Crystal record: HfNb3P2 (I4mm)

HfNb3P2 was modelled from HfTi3P2 (I4mm; itself a constructed crystal) by replacing Ti by Nb.

Structure relaxed by r2SCAN in our DFT code. Relaxed separately: PBEsol (our DFT code).

Computing times, on virtual CPUs of a shared AMD EPYC server
Method | k-points | One run
r2SCAN (our DFT code) | 10×10×10 | 59 s on 1 CPU
PBEsol (our DFT code) | 10×10×10 | 35 s on 1 CPU
r2SCAN+SOC (our DFT code) | 10×10×10 | 85 s on 2 CPUs
TM (VASP) | 10×10×10 | not given
HSE06 (our DFT code) | 8×8×8 | 52 s on 6 CPUs
PBEsol+DMFT (w2dynamics) | 10×10×10 | not given
One run is the wall time to compute the 6-atom cell from scratch, at fixed geometry with those k-points, plus any analysis of its bands, orbitals and charges, which differs between methods. DMFT's k-points and times are for primitive cells, which can have fewer atoms, and one run covers its bands and all the iterations of its loop.

The formation energy's elemental references include orthorhombic P. The plasma energy is the unscreened one, from the bands' slopes on the Fermi surface, which was sampled on a fine grid of its own, and not on the k-mesh. It is not the plasmon's energy, which is shifted by transitions between bands. Among metals that have been measured, Drude fits to optical data mostly come within 10% of such values for simple and noble metals. They are up to about 40% lower for transition metals and their compounds, and lower still for strongly correlated ones. The mean over directions is a root mean square. Spin-orbit coupling can matter with Hf: in tests on metals with 5d elements, it lowered the plasma energy by 5% typically and 17% at most. The product ρλ of resistivity and mean free path follows from the Fermi surface alone, which was sampled on a fine grid of its own, and not on the k-mesh. It assumes one mean free path λ for all electrons, and gives neither ρ nor λ by itself. The smaller it is, the less resistivity a thin film's or wire's surfaces add. As a guide to real films it is rough: among metals that have been measured, fits to resistivity against thickness match it for some, and are larger for most, at times tenfold. The mean over directions is a harmonic one. Spin-orbit coupling can matter with Hf: in tests on W and Pt, it raised ρλ by 10 to 25%.

data_HfNb3P2
_symmetry_space_group_name_H-M 'I4mm'
_symmetry_Int_Tables_number 107
_cell_length_a 3.762
_cell_length_b 3.762
_cell_length_c 13.947
_cell_angle_alpha 90
_cell_angle_beta 90
_cell_angle_gamma 90
loop_
_atom_site_label
_atom_site_fract_x
_atom_site_fract_y
_atom_site_fract_z
P1 0 0 0.4557
P2 0 0 0.1798
Nb1 0 0 0.6429
Nb2 0 0.5 0.3166
Hf1 0 0 0.9961

Formation energy (eV/atom): r2SCAN gives −0.871, PBEsol gives −0.864
Volume per atom (Å³): r2SCAN gives 16.45, PBEsol gives 16.06
Drude plasma energy (mean over directions), in eV: r2SCAN gives 4.51, PBEsol gives 4.43
Resistivity times mean free path, ρλ (mean over directions), in 10⁻¹⁶ Ω m²: r2SCAN gives 11.4, PBEsol gives 11.5

It has no band gap in r2SCAN, and the states at the Fermi level are mainly Nb d and Hf d. It has none in HSE06 either. Dynamical mean-field theory (PBEsol+DMFT in w2dynamics; U = 3 eV and J = 0.48 eV on Nb d; a static U of 2 eV on P p) describes the paramagnet at 600 K. Such results depend on U and J, and some true Mott insulators stay metals. The paramagnet is a Fermi liquid. It has a mass enhancement of 1.1 and no large unscreened d moment.

At 0 K, PBEsol finds almost no stiffness against one strain.